Relaxed structures from a DFT study of an O vacancy holding one H in amorphous In-Ga-Zn oxide (In:Ga:Zn = 3:1:1)

They can include metastable forms and reference structures, such as a clean host or a free molecule. Learned potentials proposed many of the starting structures, and made any amorphous part.

A periodic cell (Ga14HIn42O97Zn14, charge +1), relaxed in r2SCAN:
168
Lattice="12.9995 0 0 0 12.9995 0 0 0 12.9995" pbc="T T T"
O 12.503 2.427 0.137
H 5.401 8.49 0.069
O 5.108 5.666 0.153
O 2.418 2.449 0.265
In 0.86 4.07 0.444
In 1.729 11.354 0.365
O 8.09 6.811 0.506
O 9.725 2.656 0.63
In 9.094 4.67 0.591
O 8.701 12.618 0.605
O 8.681 9.466 0.671
In 12.791 8.918 0.825
Zn 3.807 1.196 1.009
O 3.616 10.427 1.046
In 5.672 3.907 1.142
Zn 6.924 8.562 1.126
O 11.289 10.852 1.061
Ga 5.279 11.275 1.175
O 2.501 4.932 1.367
O 0.273 6.969 1.444
O 10.973 7.98 1.565
O 0.962 0.051 1.675
O 3.151 7.776 1.83
In 11.39 2.452 1.88
Zn 4.815 6.642 1.903
O 4.877 12.88 1.861
O 7.504 4.292 2.028
O 0.884 10.272 1.985
O 12.47 4.468 2.059
Ga 1.856 6.463 2.142
O 6.502 10.326 2.132
Ga 8.987 0.069 2.335
O 4.578 2.496 2.316
Ga 11.608 6.263 2.267
O 9.915 5.433 2.374
In 9.989 9.71 2.415
O 10.784 0.517 2.521
In 12.296 11.966 2.578
O 6.378 7.506 2.7
O 7.728 1.231 3.045
O 4.857 5.069 3.037
In 8.194 6.474 2.989
In 2.753 9.672 2.977
In 3.125 3.88 3.156
O 8.997 11.451 3.414
In 5.607 0.974 3.546
In 1.791 0.503 3.634
O 1.515 2.613 3.635
In 7.911 3.244 3.726
O 9.123 8.271 3.69
O 1.598 5.66 3.805
O 11.373 2.893 3.896
O 11.623 10.369 3.912
O 11.764 6.625 4.105
In 7.114 10.761 4.098
O 2.331 11.478 4.073
In 0.077 4.079 4.152
Zn 5.792 8.211 4.42
O 1.485 8.758 4.416
O 4.307 9.606 4.453
O 0.021 12.776 4.537
O 3.683 0.804 4.588
O 7.573 5.284 4.686
O 5.894 12.264 4.733
O 6.132 2.82 4.872
Zn 10.324 11.38 5.019
In 5.412 5.046 5.139
In 0.545 7.017 5.077
In 10.592 8.075 5.223
Ga 10.571 2.002 5.252
O 3.41 4.045 5.345
In 0.613 10.527 5.26
O 8.986 2.872 5.445
O 4.709 6.972 5.41
In 3.987 11.617 5.439
O 6.914 9.327 5.516
O 10.247 0.215 5.805
In 3.301 2.132 6.136
In 3.368 8.441 6.059
O 9.829 9.869 6.143
O 0.219 4.837 6.167
Zn 8.905 4.961 6.164
O 11.897 2.288 6.523
O 9.388 6.914 6.511
O 12.331 8.156 6.512
In 12.752 0.347 6.618
Ga 6.805 2.442 6.562
O 1.936 7.039 6.631
O 2.389 10.272 6.564
Zn 8.135 8.545 6.719
O 1.833 0.798 6.76
O 12.41 11.287 6.832
In 2.686 5.152 7.056
O 7.381 0.8 7.174
Ga 9.15 0.342 7.296
O 5.071 2.003 7.303
Ga 12.029 3.989 7.319
O 7.551 3.945 7.372
O 4.804 4.96 7.482
O 4.438 11.765 7.509
O 10.289 4.543 7.607
O 7.196 7.35 8.049
In 10.854 10.419 7.963
O 2.599 3.205 8.14
In 0.249 7.309 8.19
In 5.588 0.231 8.342
O 3.971 8.518 8.294
O 9.349 11.877 8.378
O 9.7 1.537 8.625
In 6.527 5.418 8.578
In 9.646 6.819 8.627
In 3.02 10.458 8.551
O 9.503 8.961 8.664
O 12.785 0.653 8.786
In 1.957 1.114 8.819
Zn 4.548 3.343 8.762
O 1.786 5.935 8.908
Zn 5.762 8.272 8.9
In 8.98 3.447 8.985
O 12.588 3.727 9.064
O 1.257 8.811 9.296
O 11.619 6.617 9.364
O 1.967 12.036 9.448
Zn 11.555 1.925 9.466
Zn 2.782 7.549 9.576
O 6.286 3.363 9.681
O 8.476 5.371 9.676
O 4.017 1.006 9.796
In 1.51 4.135 9.938
O 11.809 10.667 9.905
Zn 0.09 12.06 9.878
O 6.667 12.451 9.928
O 6.739 9.528 10
Ga 8.553 9.402 10.158
In 8.763 12.858 10.158
O 5.739 6.402 10.362
O 4.121 10.612 10.535
O 1.567 2.06 10.682
O 10.494 3.161 10.668
O 3.599 4.264 10.659
Ga 5.903 10.967 10.73
In 11.589 5.011 10.777
Zn 0.117 9.251 10.758
Zn 3.361 12.356 10.806
O 8.832 7.783 10.965
O 8.204 1.677 11.14
O 10.563 0.313 11.291
O 8.984 10.904 11.258
Ga 6.788 2.82 11.352
O 3.212 7.178 11.398
In 3.585 2.317 11.47
Ga 4.356 5.753 11.481
In 7.478 6.254 11.519
O 0.494 4.898 11.597
Ga 9.882 1.913 11.978
O 11.647 9.03 12.03
In 11.136 11.298 11.975
O 0.175 12.152 11.97
O 7.489 4.277 12.243
O 10.49 5.736 12.381
O 1.476 9.441 12.368
O 5.392 2.428 12.528
O 6.266 11.156 12.549
O 2.903 12.955 12.541
In 0.903 1.053 12.585
In 9.961 7.788 12.722
In 3.458 8.683 12.771
Ga 8.085 11.071 12.995

A periodic cell (Ga14HIn42O97Zn14, charge +1), relaxed in HSE06:
168
Lattice="12.9995 0 0 0 12.9995 0 0 0 12.9995" pbc="T T T"
H 5.346 8.462 0.095
O 2.448 2.439 0.247
O 12.553 2.399 0.181
O 5.073 5.632 0.164
In 0.853 4.056 0.449
In 1.722 11.336 0.379
O 8.079 6.813 0.494
O 9.763 2.692 0.604
In 9.083 4.685 0.604
O 8.644 12.616 0.627
O 8.687 9.473 0.693
In 12.784 8.914 0.828
Zn 3.852 1.187 0.973
In 5.68 3.895 1.133
Zn 6.938 8.546 1.145
O 3.599 10.405 1.071
O 11.285 10.869 1.055
Ga 5.268 11.245 1.17
O 2.466 4.906 1.396
O 0.264 6.973 1.449
O 10.974 7.988 1.562
O 0.961 0.032 1.694
O 4.905 12.867 1.836
In 11.388 2.44 1.874
Zn 4.817 6.626 1.902
O 3.128 7.752 1.862
O 7.5 4.257 2.017
O 0.875 10.256 1.985
O 12.457 4.475 2.061
O 6.472 10.294 2.14
Ga 1.83 6.442 2.158
Ga 8.968 0.06 2.344
O 4.602 2.486 2.306
Ga 11.6 6.273 2.281
O 9.898 5.456 2.377
In 10.004 9.716 2.422
O 10.764 0.512 2.501
In 12.282 11.98 2.571
O 6.382 7.482 2.712
O 4.85 5.056 3.043
In 8.202 6.489 3.026
In 2.717 9.659 2.998
O 7.717 1.227 3.062
In 3.15 3.857 3.151
O 8.983 11.443 3.413
In 5.604 0.954 3.529
In 1.79 0.498 3.635
O 1.558 2.605 3.634
In 7.873 3.239 3.73
O 9.146 8.274 3.694
O 1.578 5.667 3.821
O 11.489 2.799 3.888
O 11.612 10.41 3.894
In 0.115 4.062 4.13
O 11.758 6.67 4.102
In 7.112 10.757 4.075
O 2.334 11.48 4.075
Zn 5.753 8.213 4.414
O 1.441 8.778 4.45
O 4.264 9.59 4.465
O 3.683 0.803 4.583
O 0.039 12.773 4.554
O 7.541 5.289 4.678
O 5.881 12.242 4.696
O 6.129 2.816 4.89
Zn 10.313 11.383 5.026
In 5.401 5.065 5.131
In 0.53 7.012 5.093
Ga 10.592 1.997 5.235
In 10.589 8.074 5.244
In 0.622 10.566 5.263
O 9.064 2.96 5.366
O 3.416 4.044 5.352
O 4.684 6.974 5.423
In 3.995 11.607 5.416
O 6.913 9.324 5.476
O 10.193 0.232 5.786
In 3.305 2.134 6.124
O 0.193 4.813 6.13
Zn 8.915 4.94 6.136
In 3.342 8.441 6.078
O 9.849 9.863 6.157
O 9.37 6.906 6.501
O 12.305 8.081 6.543
In 12.776 0.352 6.631
O 11.873 2.258 6.553
Ga 6.756 2.455 6.591
O 1.935 7.017 6.626
O 2.398 10.287 6.571
Zn 8.096 8.508 6.686
O 1.837 0.835 6.775
O 12.396 11.299 6.823
In 2.721 5.161 7.066
O 7.372 0.821 7.176
Ga 9.139 0.36 7.299
O 5.047 1.997 7.317
Ga 12.038 3.977 7.303
O 7.568 3.929 7.373
O 4.83 4.96 7.475
O 4.461 11.798 7.469
O 10.308 4.553 7.592
O 7.172 7.348 8.037
In 10.846 10.437 7.973
O 2.599 3.226 8.145
In 0.242 7.278 8.206
O 3.96 8.543 8.303
In 5.591 0.235 8.351
O 9.354 11.9 8.382
In 3.083 10.511 8.524
O 9.692 1.55 8.626
In 6.545 5.417 8.575
In 9.674 6.821 8.596
O 9.547 8.95 8.689
O 12.804 0.653 8.789
In 1.965 1.131 8.826
Zn 4.54 3.356 8.764
O 1.791 5.931 8.903
Zn 5.759 8.278 8.912
In 9.024 3.473 8.952
O 12.595 3.727 9.048
O 1.204 8.772 9.31
Zn 11.565 1.938 9.435
O 11.612 6.585 9.371
O 1.984 12.049 9.427
O 8.499 5.386 9.643
Zn 2.755 7.579 9.591
O 6.272 3.395 9.685
O 4.022 1.029 9.803
In 1.5 4.142 9.932
O 11.809 10.686 9.912
Zn 0.111 12.06 9.881
O 6.684 12.466 9.921
O 6.763 9.548 9.973
Ga 8.57 9.402 10.159
In 8.771 12.862 10.165
O 5.769 6.395 10.37
O 4.161 10.678 10.464
O 1.579 2.067 10.682
O 10.501 3.169 10.654
O 3.588 4.287 10.658
Ga 5.932 10.976 10.721
In 11.578 5.014 10.794
Zn 0.091 9.239 10.765
Zn 3.358 12.38 10.807
O 8.829 7.802 10.991
O 8.199 1.68 11.14
O 10.541 0.311 11.312
Ga 6.798 2.838 11.339
O 8.988 10.907 11.263
O 3.243 7.194 11.397
In 3.59 2.356 11.456
Ga 4.374 5.763 11.475
In 7.518 6.25 11.496
O 0.476 4.865 11.601
Ga 9.873 1.929 11.96
O 11.637 9.037 12.047
In 11.147 11.306 11.976
O 0.184 12.156 11.979
O 7.51 4.29 12.227
O 10.464 5.744 12.375
O 1.474 9.428 12.39
O 5.397 2.445 12.509
O 6.266 11.114 12.547
In 0.939 1.041 12.594
O 2.892 12.92 12.557
In 9.951 7.794 12.738
In 3.418 8.637 12.835
Ga 8.087 11.063 12.995

A periodic cell (Ga14In42O98Zn14), relaxed in r2SCAN:
168
Lattice="12.9995 0 0 0 12.9995 0 0 0 12.9995" pbc="T T T"
O 5.573 8.219 0
Ga 8.083 11.08 0.005
O 12.505 2.411 0.122
O 5.057 5.584 0.068
O 2.422 2.444 0.231
In 0.856 4.068 0.404
In 1.726 11.337 0.362
In 9.059 4.726 0.518
O 9.712 2.703 0.567
O 8.697 12.626 0.617
O 8.677 9.506 0.746
O 8.179 6.784 0.759
In 12.787 8.898 0.805
O 3.632 10.421 1.03
Zn 3.724 1.215 1.058
O 11.299 10.852 1.071
In 5.626 3.891 1.166
Ga 5.258 11.329 1.175
O 2.502 4.923 1.318
Zn 6.91 8.756 1.332
O 0.268 6.945 1.401
O 10.968 7.976 1.567
O 0.98 0.048 1.675
In 11.344 2.481 1.839
Zn 4.888 6.754 1.783
O 3.143 7.795 1.801
O 4.807 12.909 1.89
O 7.494 4.201 1.967
O 12.49 4.443 2.034
O 0.879 10.254 1.98
Ga 1.873 6.47 2.079
Ga 11.594 6.235 2.228
O 6.487 10.485 2.219
Ga 8.988 0.043 2.352
O 4.53 2.51 2.352
O 9.934 5.347 2.383
In 10.013 9.709 2.439
O 10.78 0.524 2.497
In 12.296 11.975 2.578
O 6.395 7.542 2.792
O 4.865 5.142 2.968
In 8.243 6.498 2.969
In 2.754 9.66 2.961
O 7.716 1.188 3.057
In 3.125 3.956 3.167
O 9.031 11.447 3.465
In 1.793 0.499 3.639
In 5.592 0.989 3.566
O 1.572 2.616 3.695
In 7.939 3.222 3.682
O 1.622 5.651 3.745
O 9.144 8.287 3.724
O 11.386 2.858 3.865
O 11.643 10.351 3.935
In 0.081 4.052 4.103
O 11.78 6.634 4.062
O 2.315 11.464 4.072
In 7.137 10.833 4.179
O 1.506 8.732 4.422
Zn 5.772 8.236 4.465
O 4.291 9.623 4.467
O 0.014 12.775 4.524
O 3.673 0.793 4.609
O 7.6 5.27 4.639
O 6.153 2.824 4.85
O 5.882 12.307 4.802
In 5.466 5.077 5.083
In 0.562 6.966 5.05
Zn 10.365 11.331 5.094
Ga 10.586 1.964 5.221
In 10.622 8.064 5.225
O 3.481 4.091 5.344
In 0.597 10.493 5.254
O 8.998 2.832 5.403
O 4.694 6.97 5.448
In 3.96 11.633 5.456
O 6.888 9.368 5.554
O 10.242 0.191 5.808
In 3.334 8.459 6.042
In 3.275 2.168 6.115
O 0.216 4.841 6.075
Zn 8.906 4.92 6.122
O 9.814 9.818 6.219
O 11.936 2.25 6.47
O 9.378 6.901 6.464
O 12.358 8.124 6.487
In 12.763 0.312 6.615
Ga 6.805 2.442 6.551
O 1.94 7.023 6.618
O 2.358 10.285 6.577
O 1.847 0.772 6.746
Zn 8.087 8.461 6.668
O 12.337 11.262 6.795
In 2.848 5.222 7.081
O 7.396 0.806 7.198
Ga 12.076 3.965 7.231
Ga 9.162 0.328 7.308
O 5.069 1.985 7.275
O 7.576 3.921 7.36
O 10.344 4.515 7.472
O 4.906 4.984 7.521
O 4.428 11.749 7.529
In 10.821 10.396 8.031
O 2.626 3.2 8.083
O 7.223 7.341 8.07
In 0.274 7.279 8.169
In 5.597 0.221 8.334
O 3.952 8.507 8.29
O 9.322 11.869 8.406
O 9.767 1.523 8.603
In 9.679 6.774 8.555
In 3.019 10.433 8.563
Zn 4.569 3.352 8.718
In 6.632 5.397 8.727
O 12.817 0.625 8.773
In 1.996 1.079 8.799
In 9.083 3.439 8.904
O 1.825 5.919 8.892
Zn 5.745 8.208 8.919
O 9.627 8.877 8.869
O 12.617 3.704 8.975
O 11.649 6.581 9.327
O 1.237 8.804 9.285
Zn 11.621 1.94 9.422
O 1.976 12.008 9.46
O 8.627 5.321 9.594
Zn 2.77 7.556 9.587
O 6.244 3.414 9.688
O 4.026 0.964 9.789
In 1.496 4.093 9.878
O 6.723 9.586 9.885
O 11.822 10.681 9.925
Zn 0.102 12.068 9.91
O 6.639 12.47 9.965
Ga 8.497 9.325 10.224
In 8.723 12.868 10.184
O 5.62 6.45 10.342
O 10.591 3.15 10.642
O 3.548 4.21 10.618
O 4.112 10.562 10.589
O 1.586 2.026 10.655
Ga 5.9 10.95 10.748
In 11.575 5.039 10.783
Zn 0.106 9.247 10.759
Zn 3.371 12.326 10.814
O 8.22 1.792 11.081
O 8.506 7.795 11.211
O 10.517 0.292 11.303
O 8.956 10.886 11.275
Ga 6.836 2.992 11.36
Ga 4.221 5.72 11.414
O 3.081 7.143 11.419
In 3.629 2.283 11.457
O 0.498 4.861 11.545
Ga 9.904 1.94 11.932
O 11.611 9.02 12.024
In 11.11 11.284 11.979
O 0.155 12.151 11.981
In 6.879 6.673 12.068
O 7.457 4.521 12.167
O 1.471 9.447 12.35
O 5.434 2.478 12.506
O 10.605 5.77 12.457
O 2.897 12.941 12.538
In 0.907 1.046 12.563
O 6.262 11.192 12.566
In 9.912 7.771 12.737
In 3.522 8.7 12.709

A periodic cell (Ga14In42O98Zn14), relaxed in HSE06:
168
Lattice="12.9995 0 0 0 12.9995 0 0 0 12.9995" pbc="T T T"
Ga 8.083 11.069 0.008
O 5.053 5.551 0.061
O 5.537 8.171 0.06
O 2.451 2.433 0.204
O 12.558 2.381 0.161
In 0.855 4.049 0.404
In 1.716 11.316 0.374
O 9.759 2.735 0.539
In 9.053 4.733 0.54
O 8.646 12.619 0.638
O 8.165 6.781 0.784
In 12.777 8.895 0.81
O 8.673 9.509 0.776
Zn 3.76 1.211 1.027
O 3.62 10.399 1.049
O 11.297 10.866 1.067
In 5.625 3.876 1.16
Ga 5.247 11.308 1.169
O 2.473 4.902 1.334
O 0.258 6.95 1.406
Zn 6.905 8.747 1.354
O 10.966 7.985 1.568
O 0.978 0.027 1.694
In 11.351 2.46 1.828
Zn 4.904 6.749 1.78
O 3.121 7.774 1.834
O 7.49 4.144 1.945
O 4.83 12.905 1.864
O 12.479 4.448 2.027
O 0.874 10.235 1.98
Ga 1.848 6.449 2.09
Ga 11.587 6.243 2.239
O 6.458 10.465 2.228
O 4.542 2.505 2.346
Ga 8.971 0.033 2.36
O 9.921 5.364 2.395
In 10.027 9.717 2.448
O 10.762 0.515 2.478
In 12.284 11.99 2.574
O 6.398 7.53 2.821
O 4.858 5.132 2.961
In 8.254 6.523 2.991
In 2.72 9.646 2.983
O 7.705 1.18 3.073
In 3.14 3.945 3.165
O 9.018 11.439 3.467
In 1.793 0.497 3.64
In 5.586 0.977 3.552
O 1.603 2.611 3.677
In 7.907 3.215 3.68
O 9.172 8.293 3.73
O 11.484 2.77 3.846
O 1.612 5.649 3.753
O 11.642 10.395 3.919
In 0.109 4.034 4.071
O 11.779 6.676 4.055
O 2.321 11.467 4.07
In 7.134 10.833 4.161
Zn 5.74 8.242 4.478
O 1.467 8.748 4.461
O 4.251 9.606 4.48
O 0.035 12.771 4.541
O 3.669 0.796 4.608
O 7.574 5.273 4.619
O 5.868 12.29 4.762
O 6.153 2.817 4.858
In 5.459 5.099 5.06
In 0.548 6.951 5.064
Zn 10.363 11.33 5.105
Ga 10.602 1.953 5.196
In 10.617 8.051 5.247
O 9.064 2.903 5.33
O 3.495 4.091 5.347
In 0.606 10.536 5.251
In 3.969 11.626 5.43
O 4.67 6.969 5.467
O 6.897 9.373 5.525
O 10.194 0.201 5.789
O 0.182 4.817 6.023
In 3.285 2.174 6.111
Zn 8.909 4.903 6.094
In 3.3 8.458 6.057
O 9.843 9.809 6.236
O 11.911 2.218 6.486
O 9.355 6.893 6.459
O 12.326 8.031 6.522
In 12.785 0.314 6.626
Ga 6.772 2.454 6.567
O 1.94 6.996 6.612
O 2.369 10.303 6.581
Zn 8.055 8.443 6.659
O 1.848 0.813 6.758
O 12.331 11.271 6.792
In 2.892 5.235 7.092
O 7.391 0.823 7.19
Ga 12.083 3.948 7.204
Ga 9.155 0.346 7.309
O 5.06 1.985 7.285
O 7.59 3.908 7.356
O 10.364 4.525 7.454
O 4.93 4.988 7.523
O 4.458 11.786 7.485
In 10.812 10.407 8.045
O 2.638 3.221 8.079
O 7.191 7.348 8.061
In 0.268 7.241 8.187
In 5.607 0.232 8.338
O 3.935 8.535 8.301
O 9.333 11.893 8.411
In 9.714 6.771 8.525
In 3.092 10.495 8.532
O 9.758 1.54 8.603
Zn 4.573 3.366 8.715
In 6.648 5.409 8.727
O 12.829 0.62 8.773
In 1.997 1.099 8.802
In 9.118 3.466 8.866
O 12.64 3.688 8.937
O 1.836 5.918 8.889
Zn 5.734 8.221 8.937
O 9.651 8.861 8.897
O 11.646 6.543 9.341
O 1.174 8.761 9.3
Zn 11.631 1.953 9.385
O 1.991 12.024 9.432
O 8.644 5.336 9.55
Zn 2.737 7.594 9.603
O 6.237 3.451 9.698
O 4.032 0.99 9.789
In 1.487 4.101 9.868
O 6.742 9.599 9.877
O 11.815 10.693 9.931
Zn 0.121 12.059 9.903
O 6.663 12.488 9.952
Ga 8.505 9.314 10.236
In 8.734 12.871 10.193
O 5.641 6.455 10.357
O 4.152 10.64 10.505
O 1.599 2.032 10.65
O 10.602 3.163 10.625
O 3.531 4.233 10.616
Ga 5.929 10.969 10.734
In 11.559 5.047 10.816
Zn 0.073 9.228 10.769
Zn 3.361 12.356 10.811
O 8.217 1.797 11.085
O 10.497 0.291 11.324
O 8.479 7.819 11.264
O 8.959 10.884 11.284
In 3.638 2.321 11.435
Ga 6.85 3.014 11.354
Ga 4.233 5.729 11.404
O 3.105 7.157 11.422
O 0.478 4.825 11.546
Ga 9.898 1.959 11.908
O 11.595 9.027 12.044
In 11.12 11.292 11.981
O 0.163 12.151 11.983
In 6.875 6.666 12.092
O 7.483 4.537 12.158
O 1.467 9.43 12.373
O 5.438 2.493 12.486
O 10.579 5.784 12.465
In 0.941 1.03 12.561
O 6.26 11.155 12.562
O 2.88 12.903 12.553
In 9.896 7.777 12.762
In 3.481 8.645 12.791

A periodic cell (Ga14HIn42O97Zn14, charge -1), relaxed in r2SCAN:
168
Lattice="12.9995 0 0 0 12.9995 0 0 0 12.9995" pbc="T T T"
O 12.512 2.409 0.094
O 5.124 5.766 0.129
O 2.428 2.423 0.239
In 0.88 4.056 0.391
In 1.72 11.367 0.377
O 9.729 2.696 0.546
In 9.121 4.712 0.55
O 8.531 12.616 0.61
O 8.287 6.748 0.749
O 8.692 9.523 0.71
In 12.76 8.931 0.818
Zn 3.796 1.217 1.023
In 5.701 3.961 1.137
O 11.283 10.856 1.075
O 3.556 10.495 1.197
O 2.549 4.927 1.274
Zn 6.987 8.671 1.283
Ga 5.247 11.274 1.286
O 0.279 6.97 1.397
O 10.975 7.978 1.578
O 0.981 0.049 1.653
O 3.167 7.803 1.735
In 11.369 2.441 1.812
O 4.912 12.941 1.848
Zn 4.823 6.717 1.939
O 7.537 4.266 2.032
O 12.509 4.45 2.005
Ga 1.889 6.466 2.03
O 0.84 10.279 1.992
Ga 11.621 6.241 2.229
Ga 8.97 0.041 2.307
O 4.596 2.544 2.297
O 6.436 10.32 2.289
O 10.764 0.494 2.393
O 9.979 5.335 2.415
In 9.994 9.714 2.426
In 12.305 11.967 2.595
O 6.408 7.51 2.752
O 4.89 5.112 3.023
In 8.261 6.454 2.987
In 2.706 9.686 2.986
O 7.76 1.228 3.057
In 3.152 3.93 3.14
O 9.041 11.453 3.447
In 5.636 1.022 3.528
In 1.75 0.51 3.635
O 1.567 2.623 3.574
In 7.97 3.243 3.729
O 1.646 5.624 3.691
O 9.135 8.277 3.714
O 11.383 2.852 3.819
O 11.659 10.338 3.947
In 0.092 4.019 4.065
O 11.785 6.664 4.057
In 7.174 10.816 4.192
O 2.179 11.459 4.168
Zn 5.793 8.264 4.43
O 1.525 8.653 4.375
O 12.893 12.995 4.442
O 3.673 0.803 4.517
O 4.269 9.627 4.478
O 7.616 5.286 4.703
O 5.884 12.295 4.697
O 6.171 2.822 4.867
In 0.589 6.903 5.019
Zn 10.407 11.354 5.091
Ga 10.623 1.968 5.202
In 5.473 5.051 5.154
In 10.623 8.063 5.222
O 3.46 4.042 5.333
In 3.953 11.657 5.348
O 9.061 2.876 5.419
O 4.732 6.978 5.406
In 0.531 10.268 5.363
O 6.903 9.354 5.573
O 10.276 0.206 5.781
O 0.162 4.861 6.018
In 3.349 2.111 6.11
In 3.371 8.417 6.067
Zn 8.914 4.917 6.2
O 9.832 9.828 6.189
O 11.964 2.288 6.449
O 12.444 8.229 6.414
O 9.425 6.923 6.529
In 12.779 0.318 6.556
Ga 6.814 2.39 6.571
O 1.957 6.97 6.586
O 2.295 10.158 6.605
O 1.849 0.798 6.713
Zn 8.128 8.493 6.717
O 12.312 11.275 6.761
O 7.426 0.734 7.066
In 2.838 5.164 7.09
Ga 12.039 4.002 7.211
Ga 9.189 0.352 7.28
O 5.102 1.898 7.28
O 7.575 3.864 7.407
O 4.352 11.851 7.364
O 4.914 4.929 7.461
O 10.32 4.521 7.564
In 10.784 10.414 8.029
O 2.643 3.2 8.089
In 0.277 7.301 8.134
O 7.198 7.293 8.058
O 3.94 8.484 8.309
In 5.652 0.069 8.376
O 9.358 11.897 8.373
In 3.049 10.512 8.491
O 9.82 1.546 8.557
O 12.815 0.617 8.723
Zn 4.572 3.201 8.725
In 6.578 5.359 8.725
In 9.58 6.814 8.663
In 1.98 1.091 8.784
O 9.425 8.955 8.783
O 12.667 3.767 8.927
O 1.81 5.922 8.868
Zn 5.737 8.184 8.897
In 9.043 3.401 9.011
Zn 11.677 1.997 9.319
O 11.618 6.663 9.31
O 1.208 8.775 9.305
O 1.974 12.047 9.472
Zn 2.751 7.546 9.616
O 4.004 1.103 9.733
O 6.177 3.469 9.734
O 8.554 5.303 9.66
In 1.526 4.117 9.894
O 11.804 10.681 9.905
Zn 0.106 12.063 9.894
O 6.745 12.767 10.004
O 4.384 10.966 10.053
O 6.595 9.38 10.161
In 8.727 12.916 10.152
Ga 8.414 9.349 10.265
O 5.62 6.435 10.397
O 1.55 2.047 10.649
O 10.718 3.166 10.615
O 3.539 4.232 10.689
In 11.62 5.08 10.739
Zn 0.053 9.236 10.739
Zn 3.493 12.42 10.779
O 8.341 2.037 10.94
O 8.659 7.725 11.107
O 10.465 0.289 11.333
Ga 5.291 9.997 11.314
O 8.955 10.875 11.264
Ga 6.824 2.982 11.359
O 2.927 7.011 11.448
In 3.617 2.302 11.46
O 0.509 4.878 11.548
Ga 4.218 5.74 11.483
Ga 9.985 1.997 11.889
In 7.041 6.592 11.991
O 11.583 9.032 12.02
In 11.086 11.288 11.978
O 0.127 12.16 11.969
O 7.409 4.477 12.287
O 10.63 5.749 12.43
O 1.363 9.485 12.359
In 0.914 1.042 12.529
O 5.432 2.503 12.519
O 2.915 12.937 12.498
In 3.366 8.728 12.604
O 6.154 11.044 12.639
In 9.96 7.765 12.727
H 6.234 8.2 12.881
Ga 8.003 11.069 12.922
